Relaxed structures: HgGa4As4Se

In HgGa4As4Se, every Ga atom was replaced by Al or Sc. Each began in the structure of HgGa4As4Se, and the atoms and the lattice relaxed within its symmetry.

HgGa4As4Se (R3m), relaxed in SCAN+rVV10 (VASP):
{"group": "R3m", "cell": {"a": 4.032, "c": 50.267}, "sites": [["As", "3a", 0, 0, 0.1538], ["As", "3a", 0, 0, 0.5519], ["As", "3a", 0, 0, 0.7558], ["As", "3a", 0, 0, 0.9496], ["Ga", "3a", 0, 0, 0.2026], ["Ga", "3a", 0, 0, 0.4071], ["Ga", "3a", 0, 0, 0.6007], ["Ga", "3a", 0, 0, 0.8045], ["Hg", "3a", 0, 0, 0.9994], ["Se", "3a", 0, 0, 0.3591]]}

HgAl4As4Se (R3m), relaxed in SCAN+rVV10 (VASP):
{"group": "R3m", "cell": {"a": 4.04, "c": 50.22}, "sites": [["Al", "3a", 0, 0, 0.2027], ["Al", "3a", 0, 0, 0.4066], ["Al", "3a", 0, 0, 0.601], ["Al", "3a", 0, 0, 0.8046], ["As", "3a", 0, 0, 0.1539], ["As", "3a", 0, 0, 0.552], ["As", "3a", 0, 0, 0.7557], ["As", "3a", 0, 0, 0.9494], ["Hg", "3a", 0, 0, 0.9993], ["Se", "3a", 0, 0, 0.3592]]}

HgSc4As4Se (R3m), relaxed in SCAN+rVV10 (VASP):
{"group": "R3m", "cell": {"a": 4.317, "c": 52.351}, "sites": [["As", "3a", 0, 0, 0.0482], ["As", "3a", 0, 0, 0.2461], ["As", "3a", 0, 0, 0.4466], ["As", "3a", 0, 0, 0.8462], ["Hg", "3a", 0, 0, 0.9998], ["Sc", "3a", 0, 0, 0.1959], ["Sc", "3a", 0, 0, 0.3964], ["Sc", "3a", 0, 0, 0.5957], ["Sc", "3a", 0, 0, 0.7961], ["Se", "3a", 0, 0, 0.6447]]}

HgAl4As4Se (R3m), held on the lattice of HgGa4As4Se, relaxed in HSE06 (our DFT code):
{"group": "R3m", "cell": {"a": 4.057, "c": 50.567}, "sites": [["Al", "3a", 0, 0, 0.1955], ["Al", "3a", 0, 0, 0.3992], ["Al", "3a", 0, 0, 0.5934], ["Al", "3a", 0, 0, 0.7974], ["As", "3a", 0, 0, 0.0505], ["As", "3a", 0, 0, 0.2444], ["As", "3a", 0, 0, 0.4481], ["As", "3a", 0, 0, 0.8462], ["Hg", "3a", 0, 0, 0.0001], ["Se", "3a", 0, 0, 0.6408]]}

HgAl4As4Se (R3m), held on the lattice of HgGa4As4Se, relaxed in SCAN+rVV10 (VASP):
{"group": "R3m", "cell": {"a": 4.032, "c": 50.27}, "sites": [["Al", "3a", 0, 0, 0.1954], ["Al", "3a", 0, 0, 0.3991], ["Al", "3a", 0, 0, 0.5934], ["Al", "3a", 0, 0, 0.7973], ["As", "3a", 0, 0, 0.0506], ["As", "3a", 0, 0, 0.2443], ["As", "3a", 0, 0, 0.448], ["As", "3a", 0, 0, 0.8461], ["Hg", "3a", 0, 0, 0.0007], ["Se", "3a", 0, 0, 0.6408]]}
